Relaxed structures from a DFT study of Mn at the coincidence interface of Mo(110) with β-Si3N4(0001)

They can include metastable forms and reference structures, such as a clean host or a free molecule. Learned potentials proposed many of the starting structures, and made any amorphous part.

A slab (MnMo90N64Si48, net moment 3 μB), relaxed in r2SCAN with the first 43 atoms held:
203
Lattice="0 7.7175 0 -13.6428 0 0 0 0 36.51" pbc="T T F"
N -2.222 1.028 15.489
N -11.529 1.501 15.456
N -6.637 1.457 15.515
Si -1.19 2.458 15.539
N -9.056 4.964 15.523
N -4.761 5.199 15.489
N -13.46 5.405 15.544
Si -8.401 1.648 15.637
Si -4.013 3.615 15.604
N -2.261 3.849 15.639
Si -1.586 5.47 15.646
Si -10.848 7.625 15.613
Si -7.99 6.339 15.655
N -9.079 0.025 15.752
Si -12.052 2.371 16.849
Si -2.784 0.249 16.934
Si -5.623 1.343 16.92
N -0.108 2.521 16.851
Si -5.175 6.053 16.932
N -4.514 7.683 16.855
N -8.998 2.539 17.006
N -4.45 2.666 16.996
N -11.335 4.028 17.02
Si -9.538 4.213 17.011
Si -12.49 5.491 16.966
N -6.906 6.341 17.044
N -11.491 6.929 17.059
N -2.11 6.243 17.164
Mo -10.009 7.399 18.808
Mo -0.08 2.378 18.908
Mo -10.734 2.497 18.911
Mo -8.019 2.453 18.875
Mo -2.741 2.455 18.899
Mo -0.84 5.131 18.929
Mo -3.559 5.167 18.913
Mo -12.633 7.645 18.93
Mo -7.268 7.608 18.887
Mo -5.392 2.706 18.978
Mo -6.336 5.132 18.998
Mo -1.684 7.586 19.049
Mo -4.545 7.692 19.109
Mo -11.815 4.852 19.179
Mo -9.018 5.067 19.243
N -2.477 3.6 6.509
N -9.215 0.044 6.739
Mn -0.185 1.001 6.656
N -1.996 0.339 6.794
N -11.858 1.329 6.921
N -6.727 1.441 6.92
N -9.164 4.934 6.917
N -4.893 5.221 6.878
Si -11.043 7.551 6.855
Si -4.007 3.882 7.038
Si -8.31 1.444 7.166
N -0.16 5.14 7.234
Si -8.364 6.306 7.154
Si -1.065 6.652 7.277
Si -1.229 3.8 7.517
N -4.648 0.024 8.227
Si -5.684 1.45 8.234
Si -5.353 6.107 8.199
Si -2.925 0.162 8.275
Si -12.079 2.293 8.294
N -0.255 2.552 8.313
N -4.552 2.807 8.316
N -11.407 3.883 8.274
Si -9.638 4.085 8.274
N -9.006 2.428 8.382
Si -12.452 5.259 8.393
N -7.129 6.367 8.354
N -11.424 6.669 8.369
N -2.137 6.346 8.579
N -2.223 3.861 9.562
N -2.337 1.038 9.743
Si -4.11 3.691 9.734
N -4.861 5.277 9.746
N -9.133 0.01 9.777
N -11.662 1.423 9.766
N -6.631 1.496 9.78
Si -8.394 1.626 9.834
Si -1.244 2.37 9.771
N -9.124 4.876 9.796
Si -8.083 6.299 9.829
Si -10.902 7.543 9.789
N -13.418 5.329 9.882
Si -1.535 5.487 9.896
N -4.584 0.012 11.194
Si -2.833 0.192 11.199
Si -5.621 1.442 11.189
Si -12.12 2.278 11.2
N -0.255 2.404 11.201
N -4.525 2.846 11.201
N -11.399 3.884 11.242
Si -9.635 4.068 11.238
Si -5.31 6.12 11.191
N -8.89 2.47 11.268
Si -12.422 5.313 11.288
N -7.075 6.301 11.252
N -2.072 6.309 11.312
N -11.37 6.724 11.268
N -2.291 1.022 12.641
N -11.612 1.443 12.64
Si -1.239 2.434 12.648
N -2.273 3.862 12.642
N -4.817 5.26 12.64
N -9.086 0.03 12.733
N -6.599 1.482 12.652
Si -8.364 1.639 12.709
Si -4.041 3.678 12.661
N -9.107 4.911 12.678
N -13.428 5.348 12.719
Si -1.556 5.47 12.74
Si -8.048 6.321 12.714
Si -10.844 7.573 12.7
N -4.566 0.001 14.109
Si -2.809 0.188 14.083
Si -5.608 1.431 14.085
Si -12.102 2.324 14.052
N -0.227 2.451 14.064
N -4.518 2.815 14.107
N -11.382 3.932 14.148
Si -9.605 4.088 14.128
Si -12.421 5.355 14.137
Si -5.286 6.102 14.089
N -7.044 6.313 14.15
N -8.864 2.483 14.151
N -2.082 6.301 14.175
N -11.356 6.758 14.163
Mo -11.743 1.156 21.086
Mo -9.006 1.201 21.11
Mo -1.76 3.775 21.105
Mo -13.57 6.317 21.148
Mo -6.296 1.24 21.184
Mo -3.564 1.244 21.162
Mo -0.849 1.192 21.208
Mo -12.67 3.709 21.193
Mo -7.191 3.769 21.232
Mo -4.476 3.812 21.184
Mo -10.842 6.346 21.191
Mo -2.663 6.337 21.179
Mo -8.095 6.413 21.232
Mo -5.405 6.36 21.187
Mo -9.904 3.724 21.252
Mo -13.576 2.463 23.394
Mo -10.842 2.467 23.404
Mo -8.109 2.478 23.422
Mo -5.375 2.491 23.408
Mo -2.658 2.496 23.402
Mo -0.838 5.049 23.394
Mo -11.761 5.053 23.41
Mo -9.032 5.062 23.431
Mo -6.302 5.057 23.419
Mo -3.567 5.065 23.401
Mo -12.657 7.617 23.407
Mo -9.946 7.635 23.399
Mo -7.208 7.641 23.4
Mo -4.475 7.638 23.413
Mo -1.75 7.63 23.392
Mo -11.758 1.193 25.629
Mo -9.027 1.197 25.642
Mo -6.297 1.203 25.641
Mo -3.565 1.201 25.63
Mo -0.84 1.198 25.624
Mo -12.664 3.767 25.632
Mo -9.938 3.767 25.634
Mo -7.205 3.772 25.643
Mo -4.476 3.775 25.641
Mo -1.748 3.769 25.627
Mo -13.577 6.341 25.63
Mo -10.847 6.343 25.643
Mo -8.119 6.347 25.645
Mo -2.657 6.343 25.633
Mo -5.386 6.351 25.639
Mo -13.576 2.482 27.871
Mo -10.848 2.486 27.879
Mo -8.121 2.484 27.88
Mo -5.386 2.483 27.879
Mo -2.658 2.482 27.873
Mo -11.758 5.055 27.874
Mo -9.027 5.059 27.883
Mo -6.298 5.056 27.88
Mo -3.569 5.055 27.875
Mo -0.841 5.055 27.875
Mo -12.668 7.629 27.875
Mo -9.941 7.629 27.878
Mo -7.208 7.631 27.881
Mo -4.48 7.627 27.877
Mo -1.752 7.628 27.874
Mo -11.761 1.198 30.003
Mo -9.031 1.199 30.006
Mo -6.298 1.196 30.003
Mo -3.567 1.198 30.005
Mo -0.842 1.199 30.004
Mo -12.666 3.771 30.005
Mo -9.942 3.769 30.005
Mo -7.207 3.771 30.004
Mo -4.475 3.77 30.003
Mo -1.747 3.771 29.999
Mo -13.577 6.341 30.002
Mo -10.849 6.345 30.007
Mo -8.122 6.341 30.005
Mo -5.388 6.343 30.004
Mo -2.66 6.344 30.001

A slab (MnMo89N64Si48, net moment 3 μB), relaxed in r2SCAN with the first 43 atoms held:
202
Lattice="0 7.7175 0 -13.6428 0 0 0 0 36.51" pbc="T T F"
N -2.222 1.028 15.489
N -11.529 1.501 15.456
N -6.637 1.457 15.515
Si -1.19 2.458 15.539
N -9.056 4.964 15.523
N -4.761 5.199 15.489
N -13.46 5.405 15.544
Si -8.401 1.648 15.637
Si -4.013 3.615 15.604
N -2.261 3.849 15.639
Si -1.586 5.47 15.646
Si -10.848 7.625 15.613
Si -7.99 6.339 15.655
N -9.079 0.025 15.752
Si -12.052 2.371 16.849
Si -2.784 0.249 16.934
Si -5.623 1.343 16.92
N -0.108 2.521 16.851
Si -5.175 6.053 16.932
N -4.514 7.683 16.855
N -8.998 2.539 17.006
N -4.45 2.666 16.996
N -11.335 4.028 17.02
Si -9.538 4.213 17.011
Si -12.49 5.491 16.966
N -6.906 6.341 17.044
N -11.491 6.929 17.059
N -2.11 6.243 17.164
Mo -10.009 7.399 18.808
Mo -0.08 2.378 18.908
Mo -10.734 2.497 18.911
Mo -8.019 2.453 18.875
Mo -2.741 2.455 18.899
Mo -0.84 5.131 18.929
Mo -3.559 5.167 18.913
Mo -12.633 7.645 18.93
Mo -7.268 7.608 18.887
Mo -5.392 2.706 18.978
Mo -6.336 5.132 18.998
Mo -1.684 7.586 19.049
Mo -4.545 7.692 19.109
Mo -11.815 4.852 19.179
Mo -9.018 5.067 19.243
N -2.411 3.796 6.497
N -9.099 0.028 6.713
N -1.873 0.231 6.81
N -11.558 1.437 6.895
N -6.641 1.445 6.904
N -9.151 4.946 6.908
N -4.888 5.223 6.893
Si -10.787 0.058 7.145
Si -8.218 1.483 7.145
Si -3.954 3.922 7.079
N -0.086 5.213 7.13
Si -8.27 6.264 7.15
Si -1.348 6.433 7.175
Si -0.993 3.717 7.253
N -4.593 0.026 8.236
Si -5.61 1.453 8.237
Si -12.101 2.283 8.239
Si -5.301 6.111 8.23
Si -2.848 0.131 8.27
N -0.218 2.624 8.312
N -4.471 2.808 8.322
N -11.401 3.898 8.256
Si -9.633 4.082 8.263
N -8.933 2.447 8.364
Si -12.442 5.278 8.38
N -7.088 6.366 8.372
N -11.387 6.698 8.35
N -2.233 6.223 8.601
N -2.277 1.004 9.723
Si -1.247 2.401 9.744
N -2.271 3.824 9.748
N -9.125 0.024 9.761
N -11.676 1.431 9.753
N -6.597 1.494 9.77
Si -8.354 1.64 9.827
Si -4.068 3.679 9.781
N -9.122 4.884 9.785
N -4.857 5.258 9.765
N -13.419 5.353 9.849
Si -8.071 6.301 9.833
Si -10.896 7.574 9.832
Si -1.565 5.426 9.913
N -4.567 0.004 11.195
Si -2.807 0.184 11.188
Si -5.607 1.429 11.199
Si -12.132 2.286 11.191
N -0.251 2.418 11.191
N -4.537 2.831 11.228
N -11.397 3.889 11.229
Si -9.634 4.071 11.231
Si -5.298 6.114 11.199
N -8.873 2.476 11.257
Si -12.432 5.311 11.273
N -7.071 6.307 11.256
N -2.06 6.304 11.318
N -11.371 6.725 11.268
N -2.283 1.023 12.635
N -11.609 1.448 12.632
Si -1.235 2.44 12.641
N -4.817 5.254 12.648
N -9.09 0.032 12.725
N -6.601 1.466 12.653
Si -8.361 1.639 12.706
Si -4.037 3.67 12.676
N -2.274 3.861 12.685
N -9.107 4.912 12.673
N -13.427 5.346 12.71
Si -1.56 5.468 12.747
Si -8.046 6.323 12.715
Si -10.847 7.578 12.707
Si -12.103 2.324 14.05
N -4.565 0 14.108
Si -2.805 0.191 14.077
Si -5.609 1.426 14.087
N -8.863 2.483 14.148
N -0.224 2.45 14.062
N -4.523 2.81 14.117
N -11.38 3.932 14.144
Si -9.604 4.088 14.126
Si -12.423 5.352 14.132
Si -5.284 6.102 14.091
N -7.044 6.315 14.151
N -2.078 6.306 14.178
N -11.358 6.758 14.162
Mo -11.739 1.157 21.085
Mo -9.004 1.203 21.111
Mo -1.758 3.777 21.102
Mo -13.567 6.317 21.148
Mo -6.293 1.241 21.181
Mo -3.562 1.245 21.16
Mo -0.845 1.194 21.209
Mo -12.667 3.71 21.194
Mo -7.191 3.77 21.233
Mo -4.474 3.814 21.183
Mo -10.84 6.347 21.192
Mo -2.659 6.34 21.18
Mo -8.094 6.414 21.232
Mo -5.405 6.36 21.188
Mo -9.904 3.727 21.253
Mo -13.574 2.464 23.39
Mo -10.838 2.47 23.409
Mo -8.104 2.481 23.416
Mo -5.373 2.493 23.404
Mo -2.654 2.499 23.4
Mo -11.756 5.056 23.415
Mo -9.029 5.065 23.431
Mo -6.297 5.06 23.417
Mo -3.563 5.067 23.399
Mo -0.832 5.051 23.395
Mo -12.653 7.62 23.407
Mo -9.943 7.636 23.404
Mo -7.207 7.644 23.401
Mo -4.472 7.641 23.411
Mo -1.747 7.633 23.389
Mo -11.756 1.2 25.629
Mo -9.024 1.196 25.645
Mo -6.293 1.204 25.637
Mo -3.562 1.205 25.623
Mo -0.828 1.203 25.627
Mo -12.659 3.774 25.636
Mo -9.93 3.766 25.635
Mo -7.208 3.773 25.645
Mo -4.47 3.777 25.636
Mo -1.743 3.775 25.623
Mo -13.574 6.349 25.628
Mo -10.841 6.347 25.641
Mo -8.113 6.347 25.644
Mo -2.652 6.348 25.627
Mo -5.382 6.353 25.633
Mo -13.574 2.491 27.865
Mo -10.843 2.488 27.88
Mo -8.111 2.483 27.875
Mo -5.382 2.486 27.871
Mo -2.649 2.487 27.867
Mo -11.758 5.048 27.852
Mo -9.042 5.073 27.904
Mo -6.291 5.053 27.866
Mo -3.565 5.061 27.868
Mo -0.838 5.066 27.872
Mo -12.642 7.623 27.896
Mo -9.929 7.644 27.857
Mo -7.199 7.628 27.878
Mo -4.472 7.629 27.872
Mo -1.749 7.638 27.86
Mo -9.049 1.172 29.989
Mo -6.294 1.207 29.991
Mo -3.558 1.191 29.995
Mo -0.831 1.214 30.006
Mo -11.804 1.257 29.995
Mo -9.889 3.716 29.995
Mo -12.635 3.805 29.991
Mo -7.204 3.765 30.006
Mo -4.473 3.789 29.992
Mo -1.736 3.768 29.986
Mo -8.045 6.325 29.996
Mo -5.381 6.345 30.003
Mo -13.638 6.365 29.992
Mo -2.653 6.353 30
Mn -10.843 6.345 30.124

A slab (MnMo90N64Si48, net moment 3.8 μB), relaxed in r2SCAN with the first 43 atoms held:
203
Lattice="0 7.7175 0 -13.6428 0 0 0 0 36.51" pbc="T T F"
N -2.222 1.028 15.489
N -11.529 1.501 15.456
N -6.637 1.457 15.515
Si -1.19 2.458 15.539
N -9.056 4.964 15.523
N -4.761 5.199 15.489
N -13.46 5.405 15.544
Si -8.401 1.648 15.637
Si -4.013 3.615 15.604
N -2.261 3.849 15.639
Si -1.586 5.47 15.646
Si -10.848 7.625 15.613
Si -7.99 6.339 15.655
N -9.079 0.025 15.752
Si -12.052 2.371 16.849
Si -2.784 0.249 16.934
Si -5.623 1.343 16.92
N -0.108 2.521 16.851
Si -5.175 6.053 16.932
N -4.514 7.683 16.855
N -8.998 2.539 17.006
N -4.45 2.666 16.996
N -11.335 4.028 17.02
Si -9.538 4.213 17.011
Si -12.49 5.491 16.966
N -6.906 6.341 17.044
N -11.491 6.929 17.059
N -2.11 6.243 17.164
Mo -10.009 7.399 18.808
Mo -0.08 2.378 18.908
Mo -10.734 2.497 18.911
Mo -8.019 2.453 18.875
Mo -2.741 2.455 18.899
Mo -0.84 5.131 18.929
Mo -3.559 5.167 18.913
Mo -12.633 7.645 18.93
Mo -7.268 7.608 18.887
Mo -5.392 2.706 18.978
Mo -6.336 5.132 18.998
Mo -1.684 7.586 19.049
Mo -4.545 7.692 19.109
Mo -11.815 4.852 19.179
Mo -9.018 5.067 19.243
N -2.411 3.798 6.498
N -9.098 0.028 6.713
N -1.873 0.23 6.809
N -11.558 1.437 6.895
N -6.641 1.445 6.904
N -9.15 4.946 6.908
N -4.888 5.223 6.893
Si -10.787 0.058 7.146
Si -8.218 1.483 7.146
Si -3.953 3.923 7.079
N -0.086 5.213 7.13
Si -8.269 6.264 7.151
Si -1.349 6.432 7.174
Si -0.992 3.718 7.253
N -4.593 0.026 8.237
Si -5.609 1.453 8.237
Si -12.1 2.283 8.24
Si -5.301 6.112 8.231
Si -2.848 0.13 8.269
N -0.218 2.624 8.312
N -4.47 2.808 8.323
N -11.401 3.898 8.256
Si -9.633 4.082 8.263
N -8.933 2.447 8.364
Si -12.441 5.278 8.379
N -7.088 6.367 8.373
N -11.387 6.698 8.35
N -2.233 6.223 8.601
N -2.277 1.004 9.722
Si -1.247 2.401 9.744
N -2.271 3.824 9.748
N -9.125 0.025 9.761
N -11.676 1.431 9.754
N -6.597 1.494 9.77
Si -8.353 1.641 9.827
Si -4.068 3.679 9.782
N -9.122 4.884 9.785
N -4.857 5.258 9.766
N -13.419 5.354 9.848
Si -8.071 6.301 9.833
Si -10.896 7.575 9.832
Si -1.565 5.426 9.913
N -4.567 0.004 11.195
Si -2.807 0.184 11.187
Si -5.607 1.429 11.199
Si -12.132 2.286 11.191
N -0.251 2.418 11.191
N -4.537 2.831 11.228
N -11.397 3.889 11.229
Si -9.633 4.071 11.231
Si -5.298 6.115 11.199
N -8.873 2.477 11.257
Si -12.432 5.311 11.273
N -7.071 6.307 11.256
N -2.06 6.304 11.318
N -11.371 6.725 11.268
N -2.283 1.023 12.634
N -11.609 1.448 12.632
Si -1.236 2.44 12.641
N -4.817 5.254 12.648
N -9.09 0.032 12.725
N -6.601 1.466 12.653
Si -8.361 1.639 12.706
Si -4.037 3.67 12.676
N -2.274 3.861 12.685
N -9.107 4.912 12.673
N -13.427 5.346 12.71
Si -1.56 5.468 12.746
Si -8.046 6.323 12.715
Si -10.847 7.578 12.707
Si -12.103 2.324 14.05
N -4.565 0 14.109
Si -2.805 0.191 14.077
Si -5.609 1.426 14.087
N -0.224 2.45 14.062
N -8.862 2.483 14.148
N -4.523 2.81 14.117
N -11.38 3.932 14.144
Si -9.604 4.088 14.126
Si -12.423 5.352 14.132
Si -5.284 6.102 14.091
N -7.044 6.315 14.151
N -2.078 6.306 14.178
N -11.358 6.758 14.162
Mo -11.741 1.158 21.087
Mo -9.004 1.202 21.111
Mo -1.758 3.777 21.105
Mo -13.568 6.319 21.148
Mo -6.294 1.242 21.185
Mo -3.562 1.246 21.162
Mo -0.847 1.194 21.208
Mo -12.668 3.711 21.194
Mo -7.189 3.77 21.233
Mo -4.474 3.814 21.184
Mo -10.84 6.347 21.191
Mo -2.662 6.339 21.179
Mo -8.093 6.415 21.231
Mo -5.404 6.36 21.187
Mo -9.901 3.726 21.253
Mo -13.572 2.466 23.395
Mo -10.838 2.47 23.406
Mo -8.107 2.48 23.424
Mo -5.372 2.492 23.409
Mo -2.655 2.499 23.402
Mo -11.757 5.057 23.41
Mo -9.029 5.064 23.432
Mo -6.3 5.057 23.419
Mo -3.565 5.066 23.402
Mo -0.835 5.052 23.395
Mo -12.652 7.621 23.405
Mo -9.941 7.637 23.4
Mo -7.205 7.642 23.401
Mo -4.472 7.639 23.415
Mo -1.746 7.634 23.392
Mo -11.752 1.197 25.629
Mo -9.022 1.201 25.644
Mo -6.294 1.208 25.641
Mo -3.561 1.204 25.629
Mo -0.834 1.202 25.624
Mo -12.658 3.768 25.631
Mo -9.933 3.771 25.636
Mo -7.202 3.775 25.643
Mo -4.472 3.778 25.641
Mo -1.743 3.773 25.627
Mo -13.571 6.344 25.629
Mo -10.842 6.348 25.645
Mo -8.114 6.35 25.648
Mo -2.652 6.346 25.632
Mo -5.383 6.355 25.639
Mo -13.565 2.488 27.869
Mo -10.843 2.492 27.88
Mo -8.115 2.487 27.881
Mo -5.385 2.486 27.877
Mo -2.652 2.487 27.865
Mo -11.754 5.061 27.873
Mo -9.02 5.064 27.886
Mo -6.287 5.051 27.883
Mo -3.562 5.063 27.866
Mo -0.826 5.073 27.854
Mo -12.667 7.643 27.878
Mo -9.938 7.633 27.882
Mo -7.202 7.633 27.88
Mo -4.483 7.618 27.856
Mo -1.747 7.629 27.867
Mo -11.759 1.209 30.014
Mo -9.022 1.202 30.009
Mo -6.299 1.209 30.015
Mo -3.574 1.18 30.008
Mo -12.652 3.768 30.018
Mo -9.938 3.775 30.008
Mo -7.198 3.771 30.014
Mo -1.73 3.798 30.002
Mo -8.116 6.343 30.007
Mo -5.378 6.343 29.997
Mo -2.653 6.348 30.018
Mo -13.573 6.351 29.995
Mo -10.841 6.352 30.009
Mo -0.846 1.217 30.051
Mo -4.458 3.762 30.051
Mn -2.658 2.491 32.078

A slab (MnMo89N64Si48, net moment 2.9 μB), relaxed in r2SCAN with the first 43 atoms held:
202
Lattice="0 7.7175 0 -13.6428 0 0 0 0 36.51" pbc="T T F"
N -2.222 1.028 15.489
N -11.529 1.501 15.456
N -6.637 1.457 15.515
Si -1.19 2.458 15.539
N -9.056 4.964 15.523
N -4.761 5.199 15.489
N -13.46 5.405 15.544
Si -8.401 1.648 15.637
Si -4.013 3.615 15.604
N -2.261 3.849 15.639
Si -1.586 5.47 15.646
Si -10.848 7.625 15.613
Si -7.99 6.339 15.655
N -9.079 0.025 15.752
Si -12.052 2.371 16.849
Si -2.784 0.249 16.934
Si -5.623 1.343 16.92
N -0.108 2.521 16.851
Si -5.175 6.053 16.932
N -4.514 7.683 16.855
N -8.998 2.539 17.006
N -4.45 2.666 16.996
N -11.335 4.028 17.02
Si -9.538 4.213 17.011
Si -12.49 5.491 16.966
N -6.906 6.341 17.044
N -11.491 6.929 17.059
N -2.11 6.243 17.164
Mo -10.009 7.399 18.808
Mo -0.08 2.378 18.908
Mo -10.734 2.497 18.911
Mo -8.019 2.453 18.875
Mo -2.741 2.455 18.899
Mo -0.84 5.131 18.929
Mo -3.559 5.167 18.913
Mo -12.633 7.645 18.93
Mo -7.268 7.608 18.887
Mo -5.392 2.706 18.978
Mo -6.336 5.132 18.998
Mo -1.684 7.586 19.049
Mo -4.545 7.692 19.109
Mo -11.815 4.852 19.179
Mo -9.018 5.067 19.243
N -2.411 3.796 6.497
N -9.098 0.029 6.713
N -1.873 0.231 6.809
N -11.558 1.437 6.895
N -6.64 1.446 6.903
N -9.15 4.947 6.907
N -4.887 5.223 6.892
Si -10.786 0.058 7.145
Si -8.218 1.483 7.145
Si -3.953 3.922 7.078
N -0.086 5.213 7.13
Si -8.269 6.264 7.15
Si -1.348 6.433 7.174
Si -0.992 3.718 7.252
N -4.593 0.026 8.236
Si -5.609 1.453 8.236
Si -12.1 2.283 8.239
Si -5.3 6.112 8.23
Si -2.848 0.131 8.269
N -0.218 2.624 8.312
N -4.47 2.808 8.322
N -11.4 3.898 8.256
Si -9.632 4.082 8.262
N -11.386 6.698 8.35
N -8.933 2.447 8.364
Si -12.441 5.278 8.379
N -7.088 6.366 8.372
N -2.233 6.223 8.601
N -2.277 1.005 9.723
Si -1.247 2.401 9.744
N -2.27 3.824 9.748
N -9.125 0.025 9.761
N -11.676 1.431 9.753
N -6.596 1.494 9.769
Si -8.353 1.641 9.827
Si -4.068 3.679 9.781
N -9.121 4.884 9.785
N -4.856 5.258 9.765
N -13.419 5.354 9.848
Si -8.071 6.301 9.833
Si -10.896 7.575 9.832
Si -1.565 5.427 9.913
N -4.567 0.004 11.195
Si -2.807 0.184 11.187
Si -5.607 1.429 11.199
Si -12.131 2.286 11.191
N -0.251 2.418 11.191
N -4.537 2.831 11.228
N -11.396 3.889 11.229
Si -9.633 4.071 11.231
Si -5.298 6.115 11.199
N -8.873 2.477 11.257
Si -12.431 5.311 11.273
N -7.071 6.308 11.256
N -2.059 6.304 11.318
N -11.371 6.725 11.268
N -2.283 1.023 12.634
N -11.609 1.448 12.632
Si -1.235 2.44 12.641
N -4.817 5.254 12.648
N -9.089 0.032 12.725
N -6.601 1.466 12.653
Si -8.361 1.639 12.706
Si -4.037 3.67 12.676
N -2.274 3.861 12.685
N -9.106 4.912 12.673
N -13.426 5.346 12.71
Si -1.559 5.468 12.746
Si -8.046 6.323 12.715
Si -10.846 7.578 12.707
Si -12.103 2.324 14.05
N -4.564 0 14.109
Si -2.805 0.191 14.077
Si -5.608 1.426 14.087
N -8.862 2.483 14.148
N -0.224 2.45 14.062
N -4.523 2.81 14.117
N -11.38 3.932 14.144
Si -9.604 4.088 14.126
Si -12.423 5.352 14.132
Si -5.284 6.102 14.091
N -7.044 6.314 14.151
N -2.078 6.306 14.178
N -11.357 6.758 14.162
Mo -11.742 1.156 21.086
Mo -9.006 1.201 21.11
Mo -1.758 3.776 21.105
Mo -13.569 6.317 21.148
Mo -6.295 1.24 21.183
Mo -3.562 1.246 21.162
Mo -0.848 1.193 21.209
Mo -12.669 3.709 21.194
Mo -7.19 3.77 21.234
Mo -4.474 3.812 21.183
Mo -10.842 6.346 21.191
Mo -2.662 6.337 21.179
Mo -8.095 6.413 21.23
Mo -5.405 6.359 21.188
Mo -9.903 3.725 21.252
Mo -13.573 2.462 23.394
Mo -10.839 2.468 23.405
Mo -8.109 2.476 23.416
Mo -5.374 2.489 23.407
Mo -2.661 2.499 23.407
Mo -0.836 5.049 23.395
Mo -11.76 5.053 23.411
Mo -9.03 5.063 23.43
Mo -6.3 5.058 23.418
Mo -3.565 5.065 23.4
Mo -12.656 7.618 23.407
Mo -9.94 7.632 23.405
Mo -7.205 7.643 23.399
Mo -4.472 7.64 23.407
Mo -1.749 7.629 23.392
Mo -11.755 1.192 25.629
Mo -9.024 1.197 25.638
Mo -6.295 1.203 25.634
Mo -3.564 1.201 25.625
Mo -0.837 1.201 25.624
Mo -12.66 3.769 25.635
Mo -9.932 3.764 25.631
Mo -7.203 3.767 25.629
Mo -1.746 3.768 25.625
Mo -13.576 6.34 25.633
Mo -10.844 6.345 25.642
Mo -2.659 6.347 25.63
Mo -5.385 6.355 25.623
Mo -4.488 3.785 25.651
Mo -8.103 6.338 25.656
Mn -6.294 5.057 27.84
Mo -13.573 2.485 27.872
Mo -10.839 2.481 27.881
Mo -8.097 2.506 27.87
Mo -5.384 2.48 27.872
Mo -2.662 2.483 27.865
Mo -11.75 5.055 27.873
Mo -9.024 5.056 27.874
Mo -3.566 5.059 27.866
Mo -0.844 5.056 27.874
Mo -12.665 7.628 27.876
Mo -9.931 7.629 27.87
Mo -7.205 7.635 27.876
Mo -4.498 7.606 27.869
Mo -1.756 7.633 27.876
Mo -4.511 3.797 29.945
Mo -8.082 6.316 29.95
Mo -11.754 1.194 29.999
Mo -9.022 1.195 30.005
Mo -6.296 1.198 30.004
Mo -3.57 1.203 30.003
Mo -0.845 1.204 29.999
Mo -9.921 3.748 30.001
Mo -7.22 3.741 30.012
Mo -12.659 3.774 29.997
Mo -1.755 3.771 29.99
Mo -13.579 6.339 29.994
Mo -10.835 6.346 29.997
Mo -5.37 6.374 30.012
Mo -2.674 6.366 29.998
